Relaxed crystal structures

Ga24RhB7N32 (P1), relaxed in HSE06:
{"group": "P1", "cell": {"a": 11.079, "b": 6.425, "c": 10.581, "alpha": 89.15, "beta": 117.24, "gamma": 89.24}, "sites": [["Rh", "1a", 0.7629, -0.0037, 0.0602], ["Ga", "1a", 0.0065, 0.026, -0.0051], ["Ga", "1a", -0.0015, 0.5235, -0.0034], ["Ga", "1a", 0.4965, 0.2619, -0.0034], ["Ga", "1a", 0.4945, 0.7544, -0.0023], ["Ga", "1a", 0.0004, 0.9834, 0.4992], ["Ga", "1a", 0.0007, 0.4826, 0.5017], ["Ga", "1a", 0.501, 0.2242, 0.501], ["Ga", "1a", 0.5009, 0.7273, 0.5001], ["Ga", "1a", 0.2309, 0.9568, 0.2887], ["Ga", "1a", 0.2429, 0.4584, 0.2917], ["Ga", "1a", 0.7382, 0.2306, 0.2871], ["Ga", "1a", 0.7362, 0.713, 0.2917], ["Ga", "1a", 0.2379, 0.0473, 0.7918], ["Ga", "1a", 0.2376, 0.5473, 0.7912], ["Ga", "1a", 0.739, 0.2933, 0.7907], ["Ga", "1a", 0.7407, 0.7838, 0.7906], ["Ga", "1a", 0.4779, 0.9769, 0.2339], ["Ga", "1a", 0.4823, 0.4745, 0.2362], ["Ga", "1a", 0.9836, 0.2574, 0.2378], ["Ga", "1a", 0.983, 0.7291, 0.2406], ["Ga", "1a", 0.4834, 0.0191, 0.7395], ["Ga", "1a", 0.486, 0.5209, 0.7421], ["Ga", "1a", 0.9822, 0.2799, 0.7375], ["Ga", "1a", 0.982, 0.7794, 0.7357], ["B", "1a", 0.7377, 0.5073, 0.0366], ["B", "1a", 0.2286, 0.322, 0.0134], ["B", "1a", 0.2255, 0.8164, 0.0131], ["B", "1a", 0.7254, 0.9319, 0.5084], ["B", "1a", 0.726, 0.4327, 0.5131], ["B", "1a", 0.2271, 0.1788, 0.513], ["B", "1a", 0.2289, 0.6787, 0.515], ["N", "1a", 0.0313, 0.9933, 0.1864], ["N", "1a", 0.0552, 0.495, 0.1929], ["N", "1a", 0.5489, 0.224, 0.1924], ["N", "1a", 0.5464, 0.7257, 0.1937], ["N", "1a", 0.0475, 0.0291, 0.6915], ["N", "1a", 0.0482, 0.5282, 0.6927], ["N", "1a", 0.5486, 0.2686, 0.6936], ["N", "1a", 0.5502, 0.7694, 0.6933], ["N", "1a", 0.2881, 0.9228, 0.1455], ["N", "1a", 0.2955, 0.4223, 0.1464], ["N", "1a", 0.7888, 0.2981, 0.1287], ["N", "1a", 0.7893, 0.6915, 0.1406], ["N", "1a", 0.2936, 0.0767, 0.6472], ["N", "1a", 0.2963, 0.5781, 0.6497], ["N", "1a", 0.7938, 0.33, 0.6461], ["N", "1a", 0.7926, 0.8231, 0.6401], ["N", "1a", 0.5699, 0.9747, 0.4434], ["N", "1a", 0.5695, 0.4736, 0.4454], ["N", "1a", 0.0709, 0.2319, 0.4456], ["N", "1a", 0.0725, 0.7291, 0.4478], ["N", "1a", 0.5554, 0.0048, 0.9457], ["N", "1a", 0.5696, 0.5082, 0.9501], ["N", "1a", 0.0753, 0.2797, 0.9477], ["N", "1a", 0.0723, 0.774, 0.9461], ["N", "1a", 0.7968, 0.9674, 0.4094], ["N", "1a", 0.7966, 0.4653, 0.4175], ["N", "1a", 0.2944, 0.2025, 0.4143], ["N", "1a", 0.2959, 0.707, 0.4162], ["N", "1a", 0.8099, 0.0372, 0.8993], ["N", "1a", 0.7991, 0.53, 0.9187], ["N", "1a", 0.2949, 0.292, 0.9158], ["N", "1a", 0.2931, 0.7896, 0.9167]]}

Ga24NbB7N32 (P1), relaxed in r2SCAN:
{"group": "P1", "cell": {"a": 11.137, "b": 6.377, "c": 10.695, "alpha": 90.11, "beta": 117.33, "gamma": 88.81}, "sites": [["Nb", "1a", 0.7427, 0.0305, 0.0491], ["Ga", "1a", 0.0107, 0.0294, -0.002], ["Ga", "1a", -0.0018, 0.528, -0.0015], ["Ga", "1a", 0.4908, 0.2754, -0.0012], ["Ga", "1a", 0.488, 0.7561, -0.0025], ["Ga", "1a", -0.0042, 0.9805, 0.4977], ["Ga", "1a", -0.0026, 0.481, 0.5001], ["Ga", "1a", 0.4999, 0.2197, 0.501], ["Ga", "1a", 0.498, 0.7206, 0.5001], ["Ga", "1a", 0.2333, 0.9561, 0.2897], ["Ga", "1a", 0.2396, 0.4555, 0.2904], ["Ga", "1a", 0.7494, 0.183, 0.2944], ["Ga", "1a", 0.7379, 0.6975, 0.2909], ["Ga", "1a", 0.2367, 0.049, 0.79], ["Ga", "1a", 0.2347, 0.5497, 0.7875], ["Ga", "1a", 0.7401, 0.294, 0.787], ["Ga", "1a", 0.7389, 0.7854, 0.7884], ["Ga", "1a", 0.4812, 0.968, 0.2376], ["Ga", "1a", 0.4859, 0.4634, 0.2398], ["Ga", "1a", 0.9794, 0.2568, 0.2406], ["Ga", "1a", 0.983, 0.7421, 0.2409], ["Ga", "1a", 0.476, 0.0203, 0.7318], ["Ga", "1a", 0.4829, 0.5217, 0.7398], ["Ga", "1a", 0.9826, 0.2802, 0.7375], ["Ga", "1a", 0.9814, 0.7802, 0.7375], ["B", "1a", 0.7365, 0.525, 0.0252], ["B", "1a", 0.2278, 0.3259, 0.0136], ["B", "1a", 0.226, 0.8175, 0.0139], ["B", "1a", 0.7248, 0.9136, 0.5151], ["B", "1a", 0.7268, 0.4205, 0.5108], ["B", "1a", 0.2246, 0.181, 0.5121], ["B", "1a", 0.2266, 0.6781, 0.5138], ["N", "1a", 0.0388, 0.9985, 0.1878], ["N", "1a", 0.0515, 0.497, 0.1927], ["N", "1a", 0.5548, 0.2113, 0.193], ["N", "1a", 0.5475, 0.7143, 0.1923], ["N", "1a", 0.0473, 0.027, 0.6911], ["N", "1a", 0.0466, 0.5278, 0.6906], ["N", "1a", 0.5498, 0.2668, 0.6941], ["N", "1a", 0.5485, 0.7694, 0.6928], ["N", "1a", 0.2917, 0.917, 0.1485], ["N", "1a", 0.2978, 0.4151, 0.15], ["N", "1a", 0.7882, 0.3239, 0.1128], ["N", "1a", 0.7863, 0.721, 0.1347], ["N", "1a", 0.2902, 0.0807, 0.6456], ["N", "1a", 0.2944, 0.5805, 0.6484], ["N", "1a", 0.7944, 0.3238, 0.6447], ["N", "1a", 0.7928, 0.8163, 0.6483], ["N", "1a", 0.5687, 0.9644, 0.4458], ["N", "1a", 0.5706, 0.4653, 0.4457], ["N", "1a", 0.0708, 0.2314, 0.4467], ["N", "1a", 0.0709, 0.7272, 0.4467], ["N", "1a", 0.5422, 0.0132, 0.937], ["N", "1a", 0.5662, 0.5169, 0.9454], ["N", "1a", 0.075, 0.2835, 0.9467], ["N", "1a", 0.0738, 0.7739, 0.9467], ["N", "1a", 0.7951, 0.9344, 0.4241], ["N", "1a", 0.7961, 0.4447, 0.414], ["N", "1a", 0.2947, 0.204, 0.4163], ["N", "1a", 0.2949, 0.7052, 0.417], ["N", "1a", 0.8144, 0.0385, 0.9048], ["N", "1a", 0.7977, 0.5397, 0.9129], ["N", "1a", 0.2931, 0.2986, 0.9154], ["N", "1a", 0.2913, 0.7932, 0.9157]]}

Ga24NbB7N32 (P1), relaxed in HSE06:
{"group": "P1", "cell": {"a": 11.121, "b": 6.38, "c": 10.685, "alpha": 90.04, "beta": 117.38, "gamma": 88.86}, "sites": [["Nb", "1a", 0.7439, 0.0291, 0.0492], ["Ga", "1a", 0.0115, 0.0288, -0.0021], ["Ga", "1a", -0.0017, 0.5274, -0.0014], ["Ga", "1a", 0.4913, 0.2751, -0.001], ["Ga", "1a", 0.4887, 0.7561, -0.0021], ["Ga", "1a", -0.0036, 0.9802, 0.4979], ["Ga", "1a", -0.0021, 0.4807, 0.5], ["Ga", "1a", 0.5003, 0.2199, 0.5012], ["Ga", "1a", 0.4986, 0.7209, 0.5003], ["Ga", "1a", 0.2332, 0.9556, 0.2898], ["Ga", "1a", 0.2395, 0.4552, 0.2905], ["Ga", "1a", 0.7483, 0.1855, 0.2938], ["Ga", "1a", 0.738, 0.6991, 0.2909], ["Ga", "1a", 0.2369, 0.0493, 0.7904], ["Ga", "1a", 0.2349, 0.55, 0.7877], ["Ga", "1a", 0.7403, 0.2937, 0.7873], ["Ga", "1a", 0.7392, 0.7849, 0.7885], ["Ga", "1a", 0.481, 0.9683, 0.2373], ["Ga", "1a", 0.4857, 0.464, 0.2397], ["Ga", "1a", 0.9796, 0.2561, 0.2401], ["Ga", "1a", 0.9826, 0.7417, 0.2405], ["Ga", "1a", 0.4763, 0.0204, 0.7322], ["Ga", "1a", 0.4831, 0.5217, 0.7398], ["Ga", "1a", 0.9827, 0.2802, 0.7373], ["Ga", "1a", 0.9815, 0.78, 0.7371], ["B", "1a", 0.736, 0.5241, 0.0254], ["B", "1a", 0.2278, 0.3259, 0.0135], ["B", "1a", 0.2261, 0.8171, 0.0138], ["B", "1a", 0.7249, 0.9147, 0.5147], ["B", "1a", 0.7267, 0.4213, 0.5107], ["B", "1a", 0.2246, 0.1807, 0.5119], ["B", "1a", 0.2266, 0.678, 0.5136], ["N", "1a", 0.0385, 0.9978, 0.1873], ["N", "1a", 0.0512, 0.4969, 0.1926], ["N", "1a", 0.5541, 0.2121, 0.193], ["N", "1a", 0.5474, 0.7149, 0.1924], ["N", "1a", 0.0474, 0.0271, 0.6911], ["N", "1a", 0.0466, 0.5278, 0.6904], ["N", "1a", 0.5498, 0.2669, 0.6941], ["N", "1a", 0.5485, 0.7697, 0.6929], ["N", "1a", 0.2913, 0.9169, 0.1482], ["N", "1a", 0.2974, 0.4153, 0.1498], ["N", "1a", 0.7872, 0.3221, 0.1137], ["N", "1a", 0.7856, 0.7197, 0.1341], ["N", "1a", 0.2902, 0.0809, 0.6456], ["N", "1a", 0.2943, 0.5807, 0.6482], ["N", "1a", 0.7943, 0.3245, 0.6446], ["N", "1a", 0.7926, 0.8165, 0.6476], ["N", "1a", 0.5688, 0.9649, 0.4458], ["N", "1a", 0.5706, 0.4657, 0.4458], ["N", "1a", 0.0705, 0.2309, 0.4463], ["N", "1a", 0.0709, 0.727, 0.4465], ["N", "1a", 0.5437, 0.0133, 0.9381], ["N", "1a", 0.5664, 0.5167, 0.9456], ["N", "1a", 0.0751, 0.2834, 0.9466], ["N", "1a", 0.0739, 0.7734, 0.9465], ["N", "1a", 0.7952, 0.9368, 0.4236], ["N", "1a", 0.7961, 0.4457, 0.4139], ["N", "1a", 0.2946, 0.2034, 0.4163], ["N", "1a", 0.2949, 0.7048, 0.417], ["N", "1a", 0.815, 0.038, 0.9052], ["N", "1a", 0.7976, 0.5388, 0.9134], ["N", "1a", 0.2932, 0.2988, 0.9156], ["N", "1a", 0.2915, 0.7933, 0.9159]]}
